Relaxed structures from a DFT study of these cases:
- an O vacancy with added 2 F near the interface of amorphous Al2O3 on amorphous InGaZnO4
- an O vacancy near the interface of amorphous Al2O3 on amorphous InGaZnO4

They can include metastable forms and reference structures, such as a clean host or a free molecule. Learned potentials proposed many of the starting structures, and made any amorphous part.

A periodic cell (Al52F2Ga20In20O157Zn20), relaxed in r2SCAN:
271
Lattice="11 0 0 0 11 0 0 0 25.6374" pbc="T T T"
O 7.581 9.402 0.193
O 0.253 9.917 0.312
Ga 8.264 3.553 0.422
In 2.623 4.015 0.532
O 5.679 7.123 0.544
Zn 3.444 0.537 0.66
Zn 6.825 0.089 0.756
Ga 5.727 5.282 1.035
In 3.581 7.491 1.045
O 9 5.191 1.127
In 10.945 6.089 1.118
O 1.415 7.637 1.089
In 9.39 9.042 1.125
O 5.939 3.13 1.176
O 3.904 5.331 1.489
O 3.039 2.21 1.633
Zn 10.932 2.872 1.71
O 3.313 9.86 1.658
O 0.401 0.948 1.805
O 9.013 2.538 1.763
Zn 1.461 9.602 1.885
O 0.933 4.455 2.161
O 5.807 0.237 2.412
O 9.642 7.467 2.545
O 8.761 10.534 2.518
Ga 5.797 2.071 2.606
O 6.426 5.55 2.832
Zn 8.457 5.738 2.951
Ga 10.336 0.275 3.122
O 4.315 7.704 3.059
Ga 2.806 2.005 3.435
O 0.366 9.679 3.509
In 4.251 9.874 3.537
Zn 8.827 2.835 3.647
O 1.07 6.7 3.702
O 7.116 2.058 3.895
O 4.567 2.667 3.875
Zn 4.962 4.679 3.891
Ga 1.335 4.861 3.971
Ga 10.723 7.922 3.991
O 2.882 0.367 4.22
In 7.364 10.888 4.215
O 1.579 2.994 4.338
O 9.358 4.534 4.301
Zn 2.9 7.097 4.257
In 6.032 7.298 4.301
O 10.079 1.419 4.542
O 6.002 9.363 4.516
O 3.199 5.164 4.562
O 7.919 6.899 5.037
Zn 1.569 10.153 5.046
O 2.946 8.811 5.124
Ga 5.715 2.428 5.502
O 6.152 4.246 5.499
O 8.761 10.05 5.547
Zn 0.12 2.944 5.684
O 10.642 8.089 5.784
O 0.853 4.903 5.91
O 6.563 0.887 5.992
In 8.258 4.999 5.985
O 5.027 6.813 6.12
In 2.793 4.056 6.395
In 9.778 0.527 6.557
O 4.141 2.342 6.588
In 8.666 8.225 6.64
O 0.822 10.726 6.746
Zn 0.282 6.517 6.768
In 3.869 8.29 6.943
Zn 2.748 0.925 7.075
O 9.719 2.623 7.052
O 1.495 2.519 7.178
O 4.128 10.386 7.32
Zn 5.631 5.386 7.361
O 9.394 6.284 7.419
O 1.738 7.675 7.623
In 6.342 10.813 7.71
O 7.402 4.415 7.798
O 7.022 8.802 7.823
Ga 0.805 9.283 7.924
O 3.989 4.513 8.05
O 8.421 0.406 8.196
In 8.072 2.549 8.53
Ga 4.394 2.709 8.559
O 10.103 9.033 8.631
O 6.059 1.88 8.664
In 0.235 3.055 8.8
Zn 8.5 5.51 9.047
O 3.314 1.166 9.105
O 4.187 8.316 9.054
Ga 3.855 10.21 9.234
O 5.934 6.103 9.258
O 1.94 9.76 9.368
O 10.927 1.111 9.514
Zn 2.252 7.592 9.588
O 9.425 3.812 9.654
In 6.297 8.137 9.673
O 5.672 10.391 9.837
O 1.681 3.912 10.002
Zn 1.634 0.537 10.089
In 9.342 10.948 10.061
O 8.31 7.068 10.243
Ga 9.977 7.905 10.156
Ga 4.692 5.278 10.319
O 4.528 3.414 10.388
O 0.483 6.931 10.385
Zn 6.085 1.287 10.564
O 8.042 1.529 10.612
O 3.204 6.396 10.759
Ga 2.866 3.023 11.191
O 9.748 9.367 11.331
In 1.2 5.339 11.602
O 2.173 1.41 11.676
In 9.196 2.865 11.726
O 3.418 9.345 11.797
O 5.442 5.914 12.003
Zn 7.532 6.288 11.979
Ga 4.242 7.495 11.963
O 5.927 8.464 11.957
O 5.203 1.221 12.241
O 10.972 3.675 12.255
O 8.129 4.546 12.396
Zn 5.033 10.316 12.361
O 2.825 4.24 12.544
O 10.123 1.052 12.738
Ga 0.945 1.269 13.022
Ga 9.819 8.957 13.145
O 8.337 7.745 13.245
Ga 2.319 9.118 13.294
Zn 4.347 4.903 13.428
O 0.573 8.296 13.411
O 3.276 7.344 13.495
O 0.563 5.641 13.635
Ga 5.932 2.047 13.67
O 7.789 2.186 13.749
Ga 6.721 8.439 13.768
O 1.591 10.766 13.869
O 5.877 3.851 14.015
Al 0.084 4.006 14.043
Al 7.763 4.058 14.049
O 6.284 10.196 14.035
O 0.995 2.513 14.329
Al 0.674 7.009 14.649
O 9.52 9.945 14.648
In 9.324 1.075 14.771
O 9.459 3.791 14.825
O 7.495 5.578 15.032
O 3.184 9.251 15.065
O 5.759 7.604 15.21
Al 3.675 7.52 15.314
O 5.324 1.454 15.354
O 4.148 5.712 15.351
O 10.256 7.268 15.648
Al 2.025 10.47 15.603
Al 6.203 10.938 15.636
O 2.007 6.798 15.735
O 3.096 3.439 15.83
Al 5.851 5.687 15.809
Al 8.683 6.514 16.008
Al 1.446 2.548 16.063
O 0.692 4.288 16.07
Al 2.476 5.084 16.112
O 7.831 0.34 16.201
Al 9.873 9.003 16.154
O 2.296 1.032 16.274
O 8.196 8.244 16.336
O 0.561 9.673 16.307
Al 4.619 2.774 16.387
O 10.57 1.881 16.482
Al 9.859 3.594 16.639
O 5.775 4.101 16.759
O 5.567 9.762 16.764
Al 6.522 8.216 16.908
O 8.11 2.833 17.211
O 8.978 5.173 17.167
O 4.009 7.679 17.316
O 6.669 6.374 17.365
Al 7.314 4.351 17.591
O 2.786 10.201 17.642
Al 7.895 1.181 17.749
Al 4.239 9.342 17.843
O 4.32 1.958 17.909
O 2.547 5.237 17.897
O 1.571 2.595 18.04
Al 1.079 9.602 18
Al 2.669 1.083 18.116
Al 2.832 6.892 18.415
O 10.179 9.111 18.365
O 10.356 3.535 18.47
O 1.437 7.973 18.533
Al 10.897 1.783 18.553
O 6.496 0.578 18.651
O 9.327 0.81 18.708
Al 1.182 4.296 18.669
O 6.751 8.508 18.683
O 0.897 0.2 18.768
O 0.168 5.774 18.919
Al 9.486 5.067 19.145
Al 7.23 6.817 19.117
Al 10.731 7.485 19.143
O 7.559 4.722 19.305
O 8.98 6.865 19.284
Al 5.126 1.547 19.452
O 4.56 9.517 19.577
Al 9.47 10.281 19.568
Al 6.345 9.959 19.756
O 3.34 0.965 19.894
O 3.524 6.694 20.047
O 0.407 1.889 20.377
O 5.994 2.864 20.438
O 1.842 4.159 20.395
O 6.071 6.357 20.378
O 7.989 10.14 20.453
Al 0.98 0.195 20.645
Al 6.321 4.633 20.814
O 2.099 9.78 20.825
O 5.601 0.422 20.916
O 9.855 4.717 20.879
O 0.095 7.672 20.871
Al 3.77 10.521 20.904
O 10.452 10.351 20.989
Al 2.891 5.41 21.094
Al 4.928 7.524 21.142
O 6.133 8.85 21.419
Al 1.177 2.931 21.512
Al 10.896 6.04 21.606
Al 1.659 8.211 21.743
Al 6.531 1.736 21.772
O 4.354 4.618 21.751
O 1.646 6.219 22.064
O 3.478 8.162 22.126
Al 7.571 9.582 22.063
Al 9.136 3.738 22.204
O 7.462 4.633 22.232
O 8.293 2.081 22.261
O 0.992 0.461 22.472
O 2.606 2.53 22.582
O 10.951 3.437 22.684
F 5.351 6.831 22.828
Al 10.611 10.235 22.78
O 3.845 10.951 22.76
O 9.029 9.103 22.908
Al 4.12 3.391 22.985
O 9.849 6.155 22.994
O 7.011 0 23.12
O 5.609 2.397 23.14
Al 2.424 0.877 23.308
O 0.685 8.823 23.261
Al 8.372 1.103 23.786
Al 9.398 7.607 23.759
Al 4.016 7.784 23.759
Al 5.286 10.696 23.769
Al 7.733 5.312 23.853
O 9.919 0.329 24.132
O 9.061 4.052 24.234
O 7.745 7.052 24.247
O 5.384 8.982 24.211
Al 10.88 3.87 24.372
F 3.701 6.227 24.506
O 4.072 3.392 24.757
O 2.831 8.518 24.858
O 2.02 0.685 24.972
Al 5.72 2.574 25.035
Al 1.048 8.486 25.041
O 6.705 4.553 25.124
Al 6.621 8.106 25.13
O 5.175 0.718 25.237
O 7.529 1.848 25.16
O 0.975 4.981 25.161
O 10.287 7.693 25.279
O 0.036 2.482 25.391
Al 0.308 0.727 25.543

A periodic cell (Al52F2Ga20In20O157Zn20, charge +1, net moment 1 μB), relaxed in r2SCAN:
271
Lattice="11 0 0 0 11 0 0 0 25.6374" pbc="T T T"
O 7.565 9.447 0.276
O 0.268 9.883 0.252
Ga 8.231 3.712 0.396
In 2.529 3.902 0.478
O 5.598 7.114 0.517
Zn 6.929 0.234 0.699
Zn 3.534 0.511 0.682
Ga 5.648 5.253 1.086
O 8.884 5.316 1.141
In 3.512 7.458 1.129
O 1.35 7.681 1.123
In 9.416 9.072 1.099
O 5.92 3.215 1.184
In 10.89 6.097 1.167
O 3.794 5.338 1.324
O 3.093 2.17 1.65
O 9.077 2.623 1.647
O 3.331 9.762 1.582
Zn 10.979 2.85 1.681
O 0.409 0.925 1.764
Zn 1.455 9.62 1.857
O 0.901 4.453 2.186
O 5.8 0.27 2.349
O 8.792 10.579 2.49
Ga 5.789 2.1 2.586
O 9.647 7.512 2.553
O 6.353 5.561 2.86
Zn 8.418 5.799 3.007
Ga 10.367 0.274 3.122
O 4.294 7.672 3.094
Ga 2.834 2.004 3.445
Zn 8.845 2.85 3.548
O 0.4 9.697 3.513
In 4.267 9.858 3.482
O 1.072 6.701 3.717
O 7.149 2.061 3.838
O 4.586 2.668 3.898
Zn 4.982 4.676 3.992
Ga 1.334 4.855 3.976
Ga 10.745 7.948 3.989
O 2.897 0.332 4.147
In 7.372 10.901 4.154
O 9.346 4.528 4.282
Zn 2.886 7.094 4.318
In 6.021 7.303 4.319
O 1.615 2.986 4.361
O 10.102 1.446 4.512
O 6.022 9.366 4.452
O 3.199 5.162 4.58
O 7.92 6.862 5.008
O 2.965 8.819 5.139
Zn 1.604 10.171 5.054
Ga 5.7 2.405 5.516
O 6.168 4.213 5.543
O 8.763 10.048 5.5
Zn 0.117 2.943 5.675
O 10.643 8.098 5.787
O 0.841 4.895 5.907
O 6.561 0.868 5.95
In 8.283 4.96 5.995
O 5.031 6.806 6.135
In 2.78 4.042 6.404
In 9.762 0.535 6.511
O 4.125 2.324 6.598
In 8.657 8.219 6.603
O 0.819 10.735 6.74
Zn 0.276 6.515 6.76
O 9.702 2.632 7.037
In 3.866 8.283 6.957
Zn 2.724 0.92 7.116
O 1.48 2.52 7.197
O 4.125 10.384 7.329
Zn 5.641 5.373 7.37
O 9.39 6.285 7.411
O 1.729 7.671 7.624
In 6.333 10.806 7.679
O 7.411 4.416 7.815
O 7.017 8.793 7.792
Ga 0.795 9.281 7.91
O 3.987 4.504 8.056
O 8.414 0.403 8.154
In 8.066 2.539 8.528
Ga 4.392 2.701 8.566
O 10.099 9.042 8.643
O 6.054 1.867 8.654
In 0.218 3.053 8.807
O 3.312 1.159 9.124
Zn 8.509 5.508 9.051
O 4.178 8.307 9.066
Ga 3.854 10.204 9.241
O 5.929 6.106 9.257
O 1.933 9.758 9.358
O 10.917 1.117 9.537
Zn 2.242 7.596 9.589
O 9.412 3.797 9.672
In 6.301 8.139 9.658
O 5.683 10.37 9.817
O 1.646 3.911 10.038
In 9.34 10.911 10.001
Zn 1.622 0.525 10.095
O 8.306 7.067 10.244
Ga 9.974 7.905 10.165
Ga 4.68 5.277 10.302
O 4.515 3.415 10.393
O 0.48 6.933 10.391
Zn 6.087 1.246 10.551
O 8.038 1.487 10.59
O 3.193 6.39 10.761
Ga 2.859 3.021 11.195
O 9.741 9.371 11.331
In 1.205 5.362 11.617
O 2.156 1.413 11.677
In 9.162 2.815 11.729
O 3.407 9.342 11.794
O 5.437 5.907 11.996
Zn 7.524 6.295 11.979
Ga 4.239 7.495 11.955
O 5.918 8.461 11.961
O 5.193 1.21 12.225
O 10.911 3.709 12.289
O 8.151 4.553 12.396
Zn 5.017 10.31 12.378
O 2.803 4.234 12.56
O 10.122 1.059 12.743
Ga 0.943 1.244 13.026
Ga 9.803 8.968 13.144
O 8.327 7.75 13.248
Ga 2.307 9.098 13.29
Zn 4.344 4.899 13.414
O 0.554 8.295 13.417
O 3.263 7.339 13.483
O 0.519 5.645 13.633
Ga 5.926 2.036 13.651
O 7.784 2.181 13.71
Ga 6.71 8.443 13.768
O 1.589 10.751 13.863
O 5.882 3.847 13.982
Al 7.759 4.055 14.049
O 6.27 10.197 14.047
Al 0.074 4.009 14.102
O 0.98 2.494 14.322
Al 0.638 7.011 14.656
O 9.522 9.958 14.651
In 9.315 1.086 14.774
O 9.431 3.754 14.841
O 7.493 5.58 15.022
O 3.166 9.239 15.073
O 5.739 7.602 15.203
O 5.321 1.46 15.342
O 4.132 5.7 15.335
Al 3.654 7.508 15.306
Al 2.01 10.464 15.59
Al 6.189 10.941 15.649
O 1.986 6.783 15.72
O 10.24 7.274 15.682
O 3.08 3.421 15.825
Al 5.84 5.7 15.787
O 0.667 4.278 16.009
Al 8.655 6.526 16.026
Al 1.431 2.53 16.069
Al 2.45 5.065 16.087
O 7.824 0.352 16.203
Al 9.859 9.022 16.165
O 2.291 1.014 16.289
O 8.178 8.268 16.326
O 0.557 9.683 16.315
Al 4.614 2.776 16.377
O 10.569 1.879 16.499
Al 9.845 3.58 16.654
O 5.77 4.107 16.724
O 5.537 9.754 16.768
Al 6.514 8.223 16.9
O 8.104 2.832 17.243
O 8.97 5.165 17.168
O 6.663 6.39 17.334
O 3.957 7.655 17.31
Al 7.291 4.349 17.577
O 2.79 10.2 17.704
Al 7.899 1.173 17.764
Al 4.22 9.302 17.846
O 4.348 1.969 17.906
O 2.471 5.22 17.864
Al 1.065 9.626 18.01
Al 2.693 1.092 18.122
O 1.573 2.594 18.057
Al 2.75 6.864 18.384
O 10.145 9.143 18.352
O 10.373 3.559 18.479
O 1.379 7.978 18.53
O 6.496 0.517 18.627
Al 10.904 1.794 18.596
O 9.323 0.835 18.743
O 6.715 8.5 18.687
O 0.872 0.195 18.813
Al 1.198 4.289 18.755
Al 9.451 5.066 19.134
O 0.165 5.784 19.066
Al 7.2 6.793 19.11
Al 10.675 7.506 19.102
O 8.957 6.875 19.204
O 7.484 4.781 19.28
Al 5.171 1.547 19.451
O 4.547 9.338 19.645
Al 9.48 10.302 19.595
Al 6.379 9.972 19.764
O 3.372 0.938 19.855
O 3.473 6.67 19.982
O 0.441 1.913 20.408
O 6.12 2.778 20.414
O 1.889 4.195 20.447
O 6.019 6.42 20.375
O 8.001 10.11 20.471
Al 0.971 0.213 20.69
Al 4.835 7.739 20.72
Al 6.219 4.612 20.77
O 5.573 0.361 20.866
O 9.706 4.769 20.869
O 10.941 7.77 20.866
O 2.122 9.798 20.853
Al 3.805 10.557 20.907
O 10.445 10.36 21.038
Al 2.945 5.431 21.227
Al 1.224 2.957 21.545
O 4.543 4.556 21.542
Al 10.803 6.047 21.527
O 6.153 8.789 21.496
Al 1.628 8.281 21.74
Al 6.597 1.694 21.844
O 1.532 6.445 21.834
O 3.579 8.064 22.044
Al 7.571 9.625 22.115
O 8.304 2.302 22.295
O 7.304 4.811 22.285
Al 9.052 4.071 22.374
O 0.976 0.453 22.515
O 2.664 2.385 22.498
O 0.048 3.647 22.651
O 3.859 10.854 22.753
Al 4.026 3.475 22.943
Al 10.583 10.27 22.86
O 6.969 0.098 22.995
F 2.788 4.847 23.038
O 9.793 6.046 22.987
O 9.04 9.11 22.988
O 5.551 2.418 23.115
Al 2.46 0.81 23.298
O 0.742 8.867 23.271
F 5.128 6.452 23.533
Al 6.753 5.675 23.692
Al 4.117 7.99 23.665
Al 5.349 10.822 23.727
Al 9.273 7.504 23.759
Al 8.711 1.73 23.935
O 10.002 0.528 24.216
O 7.561 7.169 24.177
O 5.376 9.092 24.247
O 9.245 3.553 24.342
Al 0.048 3.858 24.371
O 4.059 3.401 24.753
O 2.807 7.958 24.765
O 2.138 0.47 24.958
Al 5.682 2.596 25.002
Al 1.009 8.364 25.018
O 6.639 4.605 25.081
O 5.18 0.761 25.227
O 7.468 1.902 25.205
O 0.917 5.116 25.206
O 10.229 7.655 25.238
Al 6.567 8.212 25.24
O 0.611 2.54 25.392
Al 0.447 0.709 25.527

A periodic cell (Al52F2Ga20In20O157Zn20, charge +2), relaxed in r2SCAN:
271
Lattice="11 0 0 0 11 0 0 0 25.6374" pbc="T T T"
O 7.562 9.446 0.286
O 0.27 9.883 0.257
Ga 8.223 3.712 0.38
In 2.535 3.904 0.477
O 5.606 7.114 0.531
Zn 6.923 0.231 0.703
Zn 3.531 0.515 0.681
Ga 5.651 5.253 1.089
O 8.886 5.308 1.146
In 3.519 7.46 1.13
O 1.356 7.681 1.13
In 9.416 9.077 1.099
O 5.929 3.221 1.188
In 10.896 6.1 1.167
O 3.798 5.336 1.339
O 3.334 9.771 1.597
O 3.101 2.173 1.659
O 9.083 2.653 1.657
Zn 10.991 2.853 1.676
O 0.407 0.93 1.766
Zn 1.457 9.616 1.857
O 0.899 4.459 2.197
O 5.817 0.283 2.374
O 8.791 10.592 2.494
Ga 5.79 2.115 2.594
O 9.641 7.516 2.558
O 6.353 5.559 2.876
Zn 8.417 5.806 3.004
Ga 10.37 0.278 3.124
O 4.295 7.673 3.103
Ga 2.836 2.009 3.452
O 0.401 9.701 3.519
In 4.268 9.864 3.492
Zn 8.85 2.85 3.555
O 1.061 6.705 3.736
O 7.141 2.095 3.865
O 4.587 2.688 3.909
Zn 4.966 4.69 3.991
Ga 1.329 4.859 3.986
Ga 10.736 7.956 3.994
O 2.911 0.346 4.176
In 7.365 10.909 4.151
O 9.35 4.536 4.275
Zn 2.875 7.106 4.31
In 6.023 7.309 4.324
O 1.622 2.994 4.373
O 10.104 1.454 4.515
O 6.021 9.368 4.468
O 3.194 5.176 4.603
O 7.92 6.866 5.023
O 2.963 8.824 5.146
Zn 1.605 10.178 5.052
Ga 5.699 2.408 5.517
O 8.757 10.056 5.5
O 6.154 4.231 5.579
Zn 0.126 2.935 5.68
O 10.637 8.106 5.797
O 0.836 4.896 5.923
O 6.55 0.869 5.953
In 8.314 4.97 5.994
O 5.041 6.809 6.154
In 2.778 4.055 6.421
In 9.757 0.542 6.509
O 4.125 2.339 6.614
In 8.65 8.232 6.606
O 0.816 10.745 6.74
Zn 0.282 6.524 6.759
O 9.697 2.645 7.037
In 3.861 8.283 6.962
Zn 2.722 0.919 7.11
O 1.484 2.524 7.204
O 4.122 10.379 7.34
Zn 5.661 5.363 7.35
O 9.394 6.287 7.418
O 1.727 7.678 7.624
In 6.329 10.804 7.679
O 7.42 4.43 7.815
O 7.014 8.794 7.802
Ga 0.785 9.287 7.901
O 4.003 4.516 8.082
O 8.41 0.407 8.153
In 8.067 2.536 8.535
Ga 4.388 2.687 8.574
O 10.089 9.049 8.637
O 6.056 1.87 8.661
In 0.212 3.058 8.805
O 3.302 1.152 9.123
Zn 8.523 5.512 9.052
O 4.168 8.303 9.082
O 5.915 6.104 9.233
Ga 3.846 10.206 9.251
O 1.921 9.754 9.36
O 10.91 1.125 9.54
Zn 2.223 7.615 9.593
O 9.406 3.807 9.67
In 6.301 8.146 9.666
O 5.679 10.368 9.817
O 1.643 3.924 10.029
In 9.336 10.913 10.001
Zn 1.611 0.523 10.096
Ga 4.625 5.264 10.232
O 8.296 7.066 10.239
Ga 9.96 7.917 10.16
O 4.495 3.404 10.396
O 0.464 6.936 10.372
Zn 6.092 1.239 10.556
O 8.041 1.493 10.591
O 3.166 6.386 10.746
Ga 2.838 3.021 11.19
O 9.732 9.373 11.331
In 1.159 5.363 11.605
O 2.147 1.415 11.676
In 9.17 2.809 11.743
O 3.407 9.338 11.786
O 5.417 5.877 11.948
Ga 4.23 7.491 11.934
Zn 7.53 6.295 11.982
O 5.918 8.432 11.951
O 5.192 1.202 12.222
O 10.924 3.694 12.278
O 8.147 4.553 12.39
Zn 5.011 10.302 12.391
O 2.804 4.257 12.55
O 10.117 1.054 12.76
Ga 0.939 1.242 13.032
Ga 9.805 8.968 13.147
O 8.326 7.748 13.237
Ga 2.306 9.097 13.286
Zn 4.354 4.915 13.394
O 0.557 8.292 13.408
O 3.275 7.329 13.471
Ga 5.926 2.035 13.643
O 0.515 5.649 13.623
O 7.782 2.186 13.712
Ga 6.714 8.437 13.774
O 1.593 10.75 13.861
O 5.88 3.855 13.952
Al 7.765 4.058 14.048
O 6.263 10.191 14.039
Al 0.077 4.012 14.092
O 1.019 2.515 14.306
Al 0.638 7.011 14.654
O 9.521 9.948 14.657
In 9.303 1.072 14.782
O 9.436 3.76 14.829
O 7.49 5.582 15.013
O 3.171 9.233 15.057
O 5.737 7.601 15.199
O 5.319 1.462 15.33
O 4.139 5.694 15.318
Al 3.662 7.504 15.301
Al 2.018 10.46 15.593
Al 6.181 10.938 15.644
O 1.993 6.78 15.707
O 10.242 7.269 15.681
O 3.083 3.422 15.823
Al 5.842 5.702 15.792
O 0.67 4.278 16.003
Al 8.656 6.521 16.024
Al 1.436 2.53 16.066
Al 2.451 5.064 16.082
O 7.814 0.344 16.199
Al 9.863 9.014 16.177
O 2.296 1.015 16.283
O 8.176 8.261 16.319
O 0.565 9.674 16.309
Al 4.612 2.771 16.379
O 10.573 1.878 16.469
Al 9.848 3.577 16.647
O 5.778 4.098 16.707
O 5.534 9.75 16.764
Al 6.516 8.223 16.9
O 8.108 2.821 17.233
O 8.965 5.156 17.16
O 6.659 6.387 17.331
O 3.958 7.65 17.305
Al 7.294 4.334 17.577
O 2.793 10.195 17.688
Al 7.897 1.164 17.762
Al 4.222 9.296 17.848
O 4.349 1.965 17.906
O 2.478 5.217 17.859
Al 1.069 9.622 18.006
Al 2.694 1.087 18.12
O 1.572 2.59 18.052
O 10.144 9.138 18.337
Al 2.752 6.86 18.385
O 10.369 3.548 18.475
O 1.385 7.978 18.533
O 6.495 0.512 18.627
Al 10.907 1.79 18.605
O 9.329 0.825 18.731
O 6.717 8.497 18.685
O 0.879 0.192 18.809
Al 1.203 4.285 18.751
O 0.165 5.78 19.027
Al 9.454 5.064 19.126
Al 7.198 6.786 19.105
Al 10.677 7.503 19.102
O 8.956 6.87 19.189
O 7.485 4.774 19.278
Al 5.17 1.54 19.454
O 4.548 9.332 19.644
Al 9.482 10.293 19.59
Al 6.381 9.968 19.765
O 3.373 0.929 19.852
O 3.475 6.662 19.985
O 0.445 1.909 20.408
O 6.117 2.774 20.416
O 1.888 4.195 20.445
O 6.016 6.415 20.371
O 8.004 10.107 20.469
Al 0.976 0.207 20.69
Al 4.836 7.736 20.723
Al 6.218 4.606 20.773
O 5.575 0.354 20.868
O 9.719 4.79 20.867
O 10.93 7.766 20.855
O 2.122 9.792 20.851
Al 3.805 10.549 20.91
O 10.445 10.361 21.034
Al 2.943 5.427 21.24
Al 1.228 2.956 21.545
Al 10.813 6.066 21.545
O 6.16 8.781 21.495
O 4.544 4.555 21.552
Al 1.617 8.271 21.728
Al 6.6 1.69 21.845
O 1.546 6.441 21.846
O 3.584 8.067 22.04
Al 7.575 9.624 22.115
O 8.307 2.304 22.293
O 7.31 4.813 22.281
Al 9.06 4.073 22.37
O 0.977 0.446 22.515
O 2.667 2.377 22.495
O 0.044 3.641 22.648
O 3.862 10.848 22.757
Al 4.028 3.467 22.947
Al 10.584 10.265 22.858
O 6.974 0.098 22.998
F 2.785 4.825 23.05
O 9.799 6.043 23
O 9.042 9.11 22.992
O 5.554 2.41 23.12
Al 2.461 0.803 23.297
O 0.739 8.859 23.27
F 5.129 6.456 23.539
Al 6.754 5.677 23.687
Al 4.117 7.996 23.662
Al 5.353 10.822 23.73
Al 9.275 7.505 23.765
Al 8.713 1.727 23.931
O 10.005 0.526 24.219
O 7.563 7.168 24.182
O 9.248 3.553 24.344
O 5.379 9.092 24.251
Al 0.051 3.858 24.369
O 4.063 3.392 24.759
O 2.811 7.963 24.771
O 2.139 0.468 24.959
Al 5.685 2.591 25.003
Al 1.013 8.364 25.017
O 6.641 4.608 25.081
O 5.187 0.757 25.238
O 7.476 1.905 25.211
O 0.92 5.114 25.212
O 10.231 7.653 25.247
Al 6.568 8.21 25.243
O 0.615 2.54 25.393
Al 0.447 0.709 25.523
